Relaxed surfaces of Al17Co21Te2Pd (I4mm)

Miller indices refer to the conventional cell with roughly a = 4.0 Å, c = 63.3 Å. A slab's termination, or an adsorbate's site, needn't be the most stable one. Unless it was free, the lattice is the bulk crystal's, which may come from another functional.

A (001) slab (17 Al, 21 Co, 1 Pd and 2 Te atoms, net moment 6.7 μB), relaxed in r2SCAN with the first 35 atoms held:
41
Lattice="3.9799 0 0 0 3.9798 0 0 0 43.4539" pbc="T T F"
Te 0 0 5.885
Co 1.99 0 7.455
Co 0 1.99 7.453
Al 0 0 8.924
Al 1.99 1.99 8.851
Co 1.99 0 10.333
Co 0 1.99 10.334
Al 0 0 11.764
Al 1.99 1.99 11.757
Co 1.99 0 13.197
Co 0 1.99 13.197
Al 0 0 14.633
Al 1.99 1.99 14.633
Co 1.99 0 16.071
Co 0 1.99 16.071
Al 0 0 17.508
Al 1.99 1.99 17.508
Co 1.99 0 18.947
Co 0 1.99 18.948
Al 0 0 20.384
Al 1.99 1.99 20.384
Co 1.99 0 21.822
Co 0 1.99 21.825
Al 0 0 23.256
Al 1.99 1.99 23.256
Co 1.99 0 24.692
Co 0 1.99 24.694
Al 0 0 26.122
Al 1.99 1.99 26.12
Co 1.99 0 27.547
Co 0 1.99 27.553
Al 0 0 28.986
Al 1.99 1.99 28.972
Co 1.99 0 30.42
Co 0 1.99 30.418
Co 0 0 31.844
Al 1.99 1.99 31.814
Co 1.99 0 33.185
Co 0 1.99 33.18
Pd 1.99 1.99 34.9
Te 0 0 35.058

A (001) slab with F added as an adsorbate (34 Al, 42 Co, 1 F, 2 Pd and 4 Te atoms, net moment 13.7 μB), relaxed in r2SCAN with the first 70 atoms held:
83
Lattice="3.9799 3.9798 0 -3.9799 3.9798 0 0 0 43.4539" pbc="T T F"
Te 0 0 5.885
Te 0 3.98 5.885
Co 0 1.99 7.453
Co -1.99 3.98 7.455
Co 1.99 3.98 7.455
Co 0 5.97 7.453
Al 0 0 8.924
Al -1.99 1.99 8.851
Al 1.99 1.99 8.851
Al 0 3.98 8.924
Co 0 1.99 10.334
Co -1.99 3.98 10.333
Co 1.99 3.98 10.333
Co 0 5.97 10.334
Al 0 0 11.764
Al -1.99 1.99 11.757
Al 1.99 1.99 11.757
Al 0 3.98 11.764
Co 0 1.99 13.197
Co -1.99 3.98 13.197
Co 1.99 3.98 13.197
Co 0 5.97 13.197
Al 0 0 14.633
Al -1.99 1.99 14.633
Al 1.99 1.99 14.633
Al 0 3.98 14.633
Co 0 1.99 16.071
Co -1.99 3.98 16.071
Co 1.99 3.98 16.071
Co 0 5.97 16.071
Al 0 0 17.508
Al -1.99 1.99 17.508
Al 1.99 1.99 17.508
Al 0 3.98 17.508
Co 0 1.99 18.948
Co -1.99 3.98 18.947
Co 1.99 3.98 18.947
Co 0 5.97 18.948
Al 0 0 20.384
Al -1.99 1.99 20.384
Al 1.99 1.99 20.384
Al 0 3.98 20.384
Co 0 1.99 21.825
Co -1.99 3.98 21.822
Co 1.99 3.98 21.822
Co 0 5.97 21.825
Al 0 0 23.256
Al -1.99 1.99 23.256
Al 1.99 1.99 23.256
Al 0 3.98 23.256
Co 0 1.99 24.694
Co -1.99 3.98 24.692
Co 1.99 3.98 24.692
Co 0 5.97 24.694
Al 0 0 26.122
Al -1.99 1.99 26.12
Al 1.99 1.99 26.12
Al 0 3.98 26.122
Co -1.99 3.98 27.547
Co 1.99 3.98 27.547
Co 0 1.99 27.553
Co 0 5.97 27.553
Al 0 0 28.986
Al -1.99 1.99 28.972
Al 1.99 1.99 28.972
Al 0 3.98 28.986
Co 0 1.99 30.418
Co -1.99 3.98 30.42
Co 1.99 3.98 30.42
Co 0 5.97 30.418
Al 1.982 5.97 31.747
Co 0.002 0.004 31.843
Co 0.002 3.976 31.843
Al 1.989 1.99 31.89
Co -0.117 1.99 33.203
Co -1.976 3.89 33.192
Co 2.004 4.069 33.192
Co 0.104 5.97 33.194
Pd 1.927 1.99 34.818
Te 0.02 4.041 34.992
Te 0.02 7.899 34.992
Pd 1.945 5.97 35.099
F -0.783 1.99 36.778

A (001) slab with F added as an adsorbate (34 Al, 42 Co, 1 F, 2 Pd and 4 Te atoms, net moment 13.9 μB), relaxed in r2SCAN with the first 70 atoms held:
83
Lattice="3.9799 3.9798 0 -3.9799 3.9798 0 0 0 43.4539" pbc="T T F"
Te 0 0 5.885
Te 0 3.98 5.885
Co 0 1.99 7.453
Co -1.99 3.98 7.455
Co 1.99 3.98 7.455
Co 0 5.97 7.453
Al 0 0 8.924
Al -1.99 1.99 8.851
Al 1.99 1.99 8.851
Al 0 3.98 8.924
Co 0 1.99 10.334
Co -1.99 3.98 10.333
Co 1.99 3.98 10.333
Co 0 5.97 10.334
Al 0 0 11.764
Al -1.99 1.99 11.757
Al 1.99 1.99 11.757
Al 0 3.98 11.764
Co 0 1.99 13.197
Co -1.99 3.98 13.197
Co 1.99 3.98 13.197
Co 0 5.97 13.197
Al 0 0 14.633
Al -1.99 1.99 14.633
Al 1.99 1.99 14.633
Al 0 3.98 14.633
Co 0 1.99 16.071
Co -1.99 3.98 16.071
Co 1.99 3.98 16.071
Co 0 5.97 16.071
Al 0 0 17.508
Al -1.99 1.99 17.508
Al 1.99 1.99 17.508
Al 0 3.98 17.508
Co 0 1.99 18.948
Co -1.99 3.98 18.947
Co 1.99 3.98 18.947
Co 0 5.97 18.948
Al 0 0 20.384
Al -1.99 1.99 20.384
Al 1.99 1.99 20.384
Al 0 3.98 20.384
Co 0 1.99 21.825
Co -1.99 3.98 21.822
Co 1.99 3.98 21.822
Co 0 5.97 21.825
Al 0 0 23.256
Al -1.99 1.99 23.256
Al 1.99 1.99 23.256
Al 0 3.98 23.256
Co 0 1.99 24.694
Co -1.99 3.98 24.692
Co 1.99 3.98 24.692
Co 0 5.97 24.694
Al 0 0 26.122
Al -1.99 1.99 26.12
Al 1.99 1.99 26.12
Al 0 3.98 26.122
Co -1.99 3.98 27.547
Co 1.99 3.98 27.547
Co 0 1.99 27.553
Co 0 5.97 27.553
Al 0 0 28.986
Al -1.99 1.99 28.972
Al 1.99 1.99 28.972
Al 0 3.98 28.986
Co 0 1.99 30.418
Co -1.99 3.98 30.42
Co 1.99 3.98 30.42
Co 0 5.97 30.418
Al -1.99 1.989 31.749
Co 0.009 3.971 31.827
Co -0.002 0.002 31.856
Al 1.98 2.001 31.892
Co -0.111 1.989 33.22
Co -1.963 3.891 33.179
Co 1.99 4.091 33.227
Co 0.09 5.943 33.174
Pd 1.958 2.019 34.825
Te -0.024 4.004 35.028
Te 0.026 7.932 34.967
Pd -2.083 2.084 35.107
F 2.874 5.08 36.734

A (001) slab with F added as an adsorbate (34 Al, 42 Co, 1 F, 2 Pd and 4 Te atoms, net moment 13.8 μB), relaxed in r2SCAN with the first 72 atoms held:
83
Lattice="3.9799 3.9798 0 -3.9799 3.9798 0 0 0 43.4539" pbc="T T F"
Te 0 0 5.896
Te 0 3.98 5.896
Pd -1.99 1.99 6.054
Pd 1.99 1.99 6.054
Co 0 1.99 7.771
Co -1.99 3.98 7.767
Co 1.99 3.98 7.767
Co 0 5.97 7.771
Co 0 0 9.118
Al -1.99 1.99 9.126
Al 1.99 1.99 9.126
Co 0 3.98 9.118
Co 0 1.99 10.536
Co -1.99 3.98 10.534
Co 1.99 3.98 10.534
Co 0 5.97 10.536
Al 0 0 11.968
Al -1.99 1.99 11.982
Al 1.99 1.99 11.982
Al 0 3.98 11.968
Co 0 1.99 13.401
Co -1.99 3.98 13.407
Co 1.99 3.98 13.407
Co 0 5.97 13.401
Al 0 0 14.832
Al -1.99 1.99 14.834
Al 1.99 1.99 14.834
Al 0 3.98 14.832
Co 0 1.99 16.26
Co -1.99 3.98 16.262
Co 1.99 3.98 16.262
Co 0 5.97 16.26
Al 0 0 17.697
Al -1.99 1.99 17.698
Al 1.99 1.99 17.698
Al 0 3.98 17.697
Co 0 1.99 19.129
Co -1.99 3.98 19.132
Co 1.99 3.98 19.132
Co 0 5.97 19.129
Al 0 0 20.57
Al -1.99 1.99 20.57
Al 1.99 1.99 20.57
Al 0 3.98 20.57
Co 0 1.99 22.006
Co -1.99 3.98 22.007
Co 1.99 3.98 22.007
Co 0 5.97 22.006
Al 0 0 23.446
Al -1.99 1.99 23.446
Al 1.99 1.99 23.446
Al 0 3.98 23.446
Co 0 1.99 24.883
Co -1.99 3.98 24.883
Co 1.99 3.98 24.883
Co 0 5.97 24.883
Al 0 0 26.321
Al -1.99 1.99 26.321
Al 1.99 1.99 26.321
Al 0 3.98 26.321
Co 0 1.99 27.757
Co -1.99 3.98 27.756
Co 1.99 3.98 27.756
Co 0 5.97 27.757
Al 0 0 29.19
Al -1.99 1.99 29.197
Al 1.99 1.99 29.197
Al 0 3.98 29.19
Co 0 1.99 30.62
Co -1.99 3.98 30.621
Co 1.99 3.98 30.621
Co 0 5.97 30.62
Al 0 -0.001 32.024
Al 0 3.98 32.037
Al -1.991 1.99 32.1
Al 1.991 1.99 32.1
Co 0 2 33.524
Co -1.979 3.98 33.525
Co 1.979 3.98 33.525
Co 0 5.958 33.528
Te 0 0.003 34.999
Te 0 3.976 35.103
F 0 0.029 36.975
